Relaxed surfaces of In2Si4O9 (P63/m)

Miller indices refer to the conventional cell with roughly a = 6.6 Å, c = 9.5 Å. A slab's termination, or an adsorbate's site, needn't be the most stable one. Unless it was free, the lattice is the bulk crystal's, which may come from another functional.

A (10-11) slab (12 In, 54 O and 24 Si atoms), relaxed in r2SCAN with the first 47 atoms held:
90
Lattice="6.7222 0 0 3.3611 11.1449 0 0 0 30.842" pbc="T T F"
O 4.234 0.76 11.403
In 6.722 2.56 11.612
O 4.508 4.548 11.713
O 7.306 8.268 12.134
O 1.904 0.232 12.266
O 2.777 2.58 12.323
Si 3.042 4.157 12.352
In 3.361 7.625 12.439
Si 3.361 1.011 12.939
In 6.722 5.542 13.439
Si 7.041 9.01 13.526
O 4.818 1.79 13.612
O 7.306 10.587 13.555
O 2.777 4.899 13.743
O 5.575 8.619 14.165
In 3.361 10.607 14.266
O 2.488 1.262 14.474
O 7.004 2.8 14.566
O 8.151 8.364 14.581
Si 5.377 2.621 14.858
O 4.234 6.545 14.947
O 4.818 4.109 15.032
Si 1.664 2.333 15.33
Si 3.361 5.063 15.421
Si 5.058 7.793 15.512
O 1.904 6.017 15.81
O 2.488 3.581 15.895
Si 8.067 7.505 15.984
O 5.293 1.762 16.261
O 6.44 7.326 16.276
O 4.234 8.864 16.368
In 6.722 10.664 16.576
O 1.147 1.507 16.677
O 3.945 5.227 17.099
O 8.627 8.336 17.23
Si 6.403 1.116 17.316
O 9.499 10.684 17.287
In 6.722 4.584 17.403
Si 3.361 9.115 17.903
In 3.361 2.501 18.403
Si 3.68 5.969 18.49
O 3.945 7.546 18.519
O 4.818 9.894 18.576
O 6.138 1.858 18.708
O 2.214 5.578 19.129
In 6.722 7.566 19.23
O 9.211 9.366 19.439
In 9.11 9.768 6.532
O 0.414 0.09 7.121
Si 6.693 4.087 8.057
O 7.235 2.46 8.444
Si 0.27 0.849 8.505
In 3.049 2.684 8.5
O 1.497 4.724 8.658
O 5.528 0.528 9.168
O 5.829 4.4 9.527
O 1.413 0.378 9.61
O 3.579 5.909 9.614
Si 1.972 5.704 9.855
O 7.92 7.111 9.89
O 7.602 9.537 9.959
Si 4.944 5.442 10.366
Si 8.389 10.844 10.493
Si 6.755 8.179 10.587
O 5.31 9.119 10.698
O 5.723 6.763 10.836
Si 4.704 10.599 10.957
O 1.933 4.885 11.311
O 9.803 10.375 11.254
O 4.904 5.267 19.459
O 6.894 10.877 19.667
Si 5.268 10.684 19.907
O 1.252 1.046 20.204
Si 6.4 1.562 20.31
Si 8.221 10.165 20.401
O 7.295 4.527 20.707
Si 2.053 5.053 20.729
O 5.578 2.787 20.949
O 3.321 3.965 20.881
Si 5.018 4.346 20.893
O 5.654 0.303 21.009
O 5.047 9.781 21.221
O 7.577 9.256 21.591
O 2.409 6.368 21.662
O 5.215 5.21 22.219
In 4.212 6.942 22.29
Si 6.144 9.5 22.439
O 5.542 8.158 23.112
O 6.334 10.738 23.403
In 3.923 1.446 23.649

A (12-30) slab (20 In, 90 O and 40 Si atoms), relaxed in r2SCAN with the first 56 atoms held:
150
Lattice="9.5036 0 0 0 17.7854 0 0 0 25.383" pbc="T T F"
Si 7.128 2.274 10.77
O 1.016 14.135 10.81
O 3.736 14.135 10.81
Si 2.376 0.108 10.862
O 2.376 3.895 11.018
In 0.627 8.893 11.225
In 4.124 8.893 11.225
O 1.016 0.831 11.293
O 3.736 0.831 11.293
O 2.376 16.295 11.255
O 2.376 6.489 11.4
O 5.768 2.262 11.612
O 8.488 2.262 11.612
O 1.016 11.712 11.571
O 3.736 11.712 11.571
O 7.128 7.485 11.782
O 5.768 13.143 11.89
O 8.488 13.143 11.89
O 7.128 15.465 11.927
In 5.379 5.082 11.958
In 8.876 5.082 11.958
O 7.128 10.079 12.164
Si 7.128 13.866 12.321
Si 2.376 11.701 12.412
O 5.768 17.625 12.372
O 8.488 17.625 12.372
Si 2.376 3.436 12.6
Si 0 1.27 12.692
Si 4.752 1.27 12.692
Si 7.128 16.89 12.783
O 1.016 2.701 13.011
O 3.736 2.701 13.011
Si 7.128 8.626 12.971
Si 2.376 6.46 13.062
O 2.376 10.247 13.219
In 0.627 15.245 13.425
In 4.124 15.245 13.425
O 2.376 4.861 13.456
O 1.016 7.183 13.493
O 3.736 7.183 13.493
O 2.376 12.841 13.601
O 1.016 0.278 13.771
O 3.736 0.278 13.771
O 5.768 8.614 13.812
O 8.488 8.614 13.812
O 7.128 13.837 13.983
O 5.768 1.709 14.09
O 8.488 1.709 14.09
O 7.128 4.032 14.128
In 5.379 11.433 14.158
In 8.876 11.433 14.158
O 7.128 16.431 14.365
Si 7.128 2.433 14.521
Si 2.376 0.267 14.613
O 5.768 6.191 14.573
O 8.488 6.191 14.573
Si 2.376 7.668 6.899
O 0.988 16.59 7.23
O 3.763 16.59 7.23
O 7.128 14.718 7.307
O 5.762 0.603 7.406
O 8.493 0.603 7.406
O 7.128 2.868 7.419
O 0.96 6.993 7.541
O 3.791 6.993 7.541
In 5.226 10.856 7.623
In 9.029 10.856 7.623
O 7.128 12.046 7.708
Si 7.128 1.292 7.882
O 5.803 5.079 7.854
O 8.453 5.079 7.854
In 5.65 16.28 8.023
In 8.606 16.28 8.023
Si 2.376 16.506 8.013
Si 7.128 4.209 8.294
Si 7.128 13.509 8.427
In 0.671 1.838 8.481
In 4.081 1.838 8.481
Si 4.785 6.141 8.516
Si 9.47 6.141 8.516
O 2.376 15.128 8.847
O 1.044 12.192 9.14
O 3.708 12.192 9.14
O 2.376 -0.001 9.168
O 5.77 13.7 9.332
O 8.485 13.7 9.332
O 7.128 1.246 9.524
O 1.013 5.36 9.456
O 3.739 5.36 9.456
O 5.775 7.032 9.473
O 8.481 7.032 9.473
Si 2.376 11.415 9.567
O 7.128 9.21 9.721
O 2.376 9.845 9.751
O 7.128 3.799 9.887
Si 7.128 7.66 10.119
O 5.753 11.307 10.19
O 8.502 11.307 10.19
Si 2.376 5.295 10.299
Si 2.376 14.874 10.417
Si 4.81 12.814 10.456
Si 9.445 12.814 10.456
Si 7.128 10.606 10.595
Si 2.376 9.72 14.788
Si 0.058 7.512 14.927
Si 4.693 7.512 14.927
Si 7.128 5.452 14.966
Si 7.128 15.031 15.085
O 1.001 9.019 15.193
O 3.75 9.019 15.193
Si 2.376 12.667 15.264
O 2.376 16.527 15.496
O 7.128 10.482 15.632
O 2.376 11.116 15.662
Si 7.128 8.911 15.816
O 2.376 1.294 15.859
O 1.023 13.294 15.91
O 3.729 13.294 15.91
O 5.765 14.966 15.927
O 8.491 14.966 15.927
O 1.019 6.626 16.051
O 3.733 6.626 16.051
O 7.128 2.542 16.216
O 5.796 8.134 16.243
O 8.46 8.134 16.243
O 7.128 5.198 16.536
In 5.422 0.703 16.902
In 8.833 0.703 16.902
Si 0.033 14.185 16.867
Si 4.718 14.185 16.867
Si 2.376 6.818 16.956
Si 2.376 16.118 17.089
Si 7.128 3.82 17.37
In 0.898 4.046 17.36
In 3.854 4.046 17.36
Si 2.376 1.249 17.501
O 1.051 15.247 17.529
O 3.701 15.247 17.529
O 2.376 8.28 17.675
In 0.475 9.47 17.76
In 4.277 9.47 17.76
O 5.712 13.333 17.842
O 8.543 13.333 17.842
O 1.01 1.938 17.977
O 3.741 1.938 17.977
O 2.376 17.458 17.964
O 2.376 5.608 18.076
O 5.74 3.736 18.153
O 8.515 3.736 18.153
Si 7.128 12.658 18.484

A (10-11) slab (12 In, 54 O and 24 Si atoms), relaxed in r2SCAN with the first 47 atoms held:
90
Lattice="6.7222 0 0 3.3611 11.1449 0 0 0 30.842" pbc="T T F"
O 4.234 0.76 11.403
In 6.722 2.56 11.612
O 4.508 4.548 11.713
O 7.306 8.268 12.134
O 1.904 0.232 12.266
O 2.777 2.58 12.323
Si 3.042 4.157 12.352
In 3.361 7.625 12.439
Si 3.361 1.011 12.939
In 6.722 5.542 13.439
Si 7.041 9.01 13.526
O 4.818 1.79 13.612
O 7.306 10.587 13.555
O 2.777 4.899 13.743
O 5.575 8.619 14.165
In 3.361 10.607 14.266
O 2.488 1.262 14.474
O 7.004 2.8 14.566
O 8.151 8.364 14.581
Si 5.377 2.621 14.858
O 4.234 6.545 14.947
O 4.818 4.109 15.032
Si 1.664 2.333 15.33
Si 3.361 5.063 15.421
Si 5.058 7.793 15.512
O 1.904 6.017 15.81
O 2.488 3.581 15.895
Si 8.067 7.505 15.984
O 5.293 1.762 16.261
O 6.44 7.326 16.276
O 4.234 8.864 16.368
In 6.722 10.664 16.576
O 1.147 1.507 16.677
O 3.945 5.227 17.099
O 8.627 8.336 17.23
Si 6.403 1.116 17.316
O 9.499 10.684 17.287
In 6.722 4.584 17.403
Si 3.361 9.115 17.903
In 3.361 2.501 18.403
Si 3.68 5.969 18.49
O 3.945 7.546 18.519
O 4.818 9.894 18.576
O 6.138 1.858 18.708
O 2.214 5.578 19.129
In 6.722 7.566 19.23
O 9.211 9.366 19.439
In 5.226 9.578 6.999
O 0.589 0.093 7.145
Si 6.676 4.097 8.057
In 3.037 2.773 8.305
O 7.215 2.472 8.418
Si 0.279 0.856 8.501
O 1.495 4.727 8.654
O 5.541 0.536 9.154
O 5.829 4.405 9.533
O 1.417 0.393 9.627
O 3.578 5.906 9.61
Si 1.97 5.706 9.856
O 7.918 7.113 9.893
O 7.587 9.547 9.96
Si 4.941 5.445 10.37
Si 8.387 10.854 10.476
Si 6.757 8.183 10.587
O 5.299 9.121 10.678
O 5.718 6.768 10.836
Si 4.697 10.604 10.963
O 9.796 10.376 11.247
O 1.933 4.889 11.312
O 4.763 5.268 19.619
O 7.014 10.958 19.553
Si 5.37 10.825 19.805
O 1.479 1.23 19.961
O 7.455 3.673 20.215
Si 6.672 1.919 20.256
Si 8.379 10.381 20.36
Si 1.925 4.701 20.533
O 5.989 0.434 20.849
O 3.166 3.677 20.794
O 5.447 2.745 20.999
Si 4.723 4.163 20.953
O 5.167 10.21 21.279
O 2.046 5.916 21.64
O 7.686 9.491 21.579
In 3.915 6.739 21.881
O 5.587 7.802 22
Si 6.167 9.313 22.228
O 4.956 5.04 22.254
O 6.058 9.868 23.711
In 1.556 0.484 23.903

A (0001) slab (16 In, 72 O and 32 Si atoms), relaxed in r2SCAN with the first 68 atoms held:
120
Lattice="6.7222 0 0 0 11.6433 0 0 0 33.3472" pbc="T T F"
O 6.138 1.345 11.922
O 2.488 4.643 11.922
O 4.818 5.655 11.922
O 2.777 7.166 11.922
O 5.85 10.465 11.922
O 1.457 11.477 11.922
In 3.361 1.941 12.31
In 0 7.762 12.31
Si 0 0 12.938
Si 3.361 5.822 12.938
In 0 3.881 13.565
In 3.361 9.703 13.565
O 5.266 0.167 13.954
O 0.873 1.178 13.954
O 3.945 4.477 13.954
O 1.904 5.988 13.954
O 4.234 7 13.954
O 0.584 10.298 13.954
O 3.079 0.453 15.314
Si 4.706 0.795 15.314
Si 1.697 1.348 15.314
O 4.79 2.44 15.314
O 2.214 2.928 15.314
Si 3.68 3.678 15.314
O 6.44 6.275 15.314
Si 1.345 6.617 15.314
Si 5.058 7.17 15.314
O 1.429 8.262 15.314
O 5.575 8.75 15.314
Si 0.319 9.499 15.314
O 5.266 0.167 16.674
O 0.873 1.178 16.674
O 3.945 4.477 16.674
O 1.904 5.988 16.674
O 4.234 7 16.674
O 0.584 10.298 16.674
In 0 3.881 17.062
In 3.361 9.703 17.062
Si 0 0 17.69
Si 3.361 5.822 17.69
In 3.361 1.941 18.317
In 0 7.762 18.317
O 6.138 1.345 18.706
O 2.488 4.643 18.706
O 4.818 5.655 18.706
O 2.777 7.166 18.706
O 5.85 10.465 18.706
O 1.457 11.477 18.706
Si 6.403 2.144 20.066
O 1.147 2.893 20.066
O 5.293 3.382 20.066
Si 1.664 4.473 20.066
Si 5.377 5.026 20.066
O 0.282 5.368 20.066
Si 3.042 7.965 20.066
O 4.508 8.715 20.066
O 1.932 9.203 20.066
Si 5.025 10.295 20.066
Si 2.016 10.848 20.066
O 3.643 11.19 20.066
O 6.138 1.345 21.425
O 2.488 4.643 21.425
O 4.818 5.655 21.425
O 2.777 7.166 21.425
O 5.85 10.465 21.425
O 1.457 11.477 21.425
In 3.361 1.941 21.814
In 0 7.762 21.814
In 6.584 2.667 6.858
O 6.557 0.384 7.03
O 3.356 5.665 7.021
In 3.427 1.186 7.285
In 4.481 7.648 7.455
In 1.282 6.481 7.646
O 4.315 3.196 7.671
Si 3.767 4.629 8.172
Si 6.67 0.048 8.566
O 4.876 5.409 9.14
O 2.766 7.31 9.14
O 2.441 4.458 9.158
O 5.764 10.491 9.191
O 1.451 11.436 9.188
O 6.131 1.444 9.262
O 0.334 5.358 10.53
Si 6.384 2.214 10.646
O 1.149 2.859 10.642
Si 1.675 4.407 10.577
Si 5.445 5.016 10.603
Si 2.979 7.995 10.557
O 4.478 8.703 10.586
Si 4.983 10.255 10.593
Si 2.043 10.842 10.587
O 3.644 11.204 10.552
O 5.281 3.4 10.704
O 1.887 9.232 10.662
Si 3.271 5.794 22.408
Si 0.046 11.605 22.415
O 1.83 6.166 23.288
O 0.564 9.958 23.253
In 6.1 3.79 23.428
O 1.058 0.877 23.473
O 3.607 4.361 23.482
O 5.34 0.398 23.557
O 4.269 6.828 23.689
In 3.701 10.34 23.85
Si 5.609 7.315 24.334
Si 1.565 6.407 24.836
Si 0.751 9.487 24.781
Si 3.006 3.674 24.864
Si 4.939 1.164 25.025
O 6.614 6.196 24.961
O 5.921 8.746 25.033
Si 1.138 0.929 25.075
O 4.434 2.798 25.121
O 1.659 8.075 25.137
O 1.908 2.476 25.186
O 3.68 0.294 25.465
O 2.337 5.108 25.576
O 1.166 10.877 25.567
O 6.403 1.296 25.757

A (11-20) slab (16 In, 72 O and 32 Si atoms), relaxed in r2SCAN with the first 45 atoms held:
120
Lattice="9.5036 0 0 0 11.6433 0 0 0 27.5101" pbc="T T F"
O 7.128 8.262 11.316
Si 7.128 6.617 11.4
O 2.376 2.893 11.598
O 5.768 1.178 11.872
O 8.488 1.178 11.872
O 5.768 10.298 12.161
O 8.488 10.298 12.161
Si 7.128 9.499 12.426
O 2.376 5.368 12.463
Si 0 0 12.745
Si 4.752 0 12.745
In 5.379 3.881 12.745
In 8.876 3.881 12.745
In 0.627 7.762 12.745
In 4.124 7.762 12.745
O 7.128 6.275 13.027
Si 2.376 2.144 13.064
O 1.016 1.345 13.329
O 3.736 1.345 13.329
O 1.016 10.465 13.618
O 3.736 10.465 13.618
O 7.128 8.75 13.892
Si 2.376 5.026 14.09
O 5.768 0.167 14.202
O 8.488 0.167 14.202
O 2.376 3.382 14.174
Si 7.128 7.17 14.409
Si 2.376 10.295 14.442
O 1.016 5.655 14.65
O 3.736 5.655 14.65
O 7.128 2.44 14.677
Si 7.128 0.795 14.761
O 2.376 8.715 14.959
O 5.768 7 15.234
O 8.488 7 15.234
O 5.768 4.477 15.522
O 8.488 4.477 15.522
Si 7.128 3.678 15.787
O 2.376 11.19 15.824
In 0.627 1.941 16.106
In 4.124 1.941 16.106
Si 0 5.822 16.106
Si 4.752 5.822 16.106
In 5.379 9.703 16.106
In 8.876 9.703 16.106
O 5.8 0.391 7.282
O 8.456 0.391 7.282
In 5.055 10.185 7.401
In 9.2 10.185 7.401
O 7.128 9.237 7.644
O 2.376 3.44 7.728
O 7.128 2.566 7.933
Si 2.376 10.016 7.865
Si 7.128 0.944 8.019
Si 2.376 4.989 7.967
O 1.026 5.8 8.004
O 3.726 5.8 8.004
O 2.376 8.484 8.34
Si 7.128 7.792 8.364
O 5.729 7.172 8.597
O 8.526 7.172 8.597
O 5.763 4.58 8.817
O 8.493 4.58 8.817
In 0.622 2.328 8.988
In 4.13 2.328 8.988
Si 7.128 3.762 9.05
O 2.376 11.056 9.103
Si 4.759 5.867 9.438
Si 9.496 5.867 9.438
O 7.128 0.512 9.605
Si 2.376 7.906 9.873
O 1.049 4.613 10.217
O 3.703 4.613 10.217
O 1.017 7.115 10.158
O 3.735 7.115 10.158
O 7.128 2.968 10.516
Si 2.376 10.846 10.789
O 5.774 5.973 10.862
O 8.482 5.973 10.862
O 2.376 9.187 10.9
Si 7.128 1.353 11.023
Si 2.376 4.449 11.114
O 1.024 11.475 11.316
O 3.727 11.475 11.316
O 7.128 0.467 16.408
Si 2.376 7.966 16.431
O 1.007 7.183 16.698
O 3.744 7.183 16.698
O 1.02 4.679 17.016
O 3.732 4.679 17.016
O 7.128 2.95 17.261
Si 2.376 10.817 17.445
O 2.376 9.209 17.543
O 5.738 5.992 17.561
O 8.518 5.992 17.561
O 2.376 2.536 17.713
Si 2.376 4.254 17.698
Si 7.128 1.408 17.753
Si 7.128 6.494 18.146
O 1.073 11.463 18.136
O 3.679 11.463 18.136
O 7.128 8.159 18.407
O 5.833 1.102 18.638
O 8.422 1.102 18.638
Si 0.211 0.484 19.39
Si 4.541 0.484 19.39
Si 2.376 2.516 19.392
O 2.376 4.166 19.388
In 0.569 6.894 19.508
In 4.183 6.894 19.508
O 7.128 6.235 19.795
O 1.058 1.79 19.925
O 3.694 1.79 19.925
Si 7.128 7.892 20.088
O 4.839 11.099 20.519
O 9.416 11.099 20.519
O 5.746 8.329 20.761
O 8.509 8.329 20.761
In 5.52 10.01 22.162
In 8.735 10.01 22.162
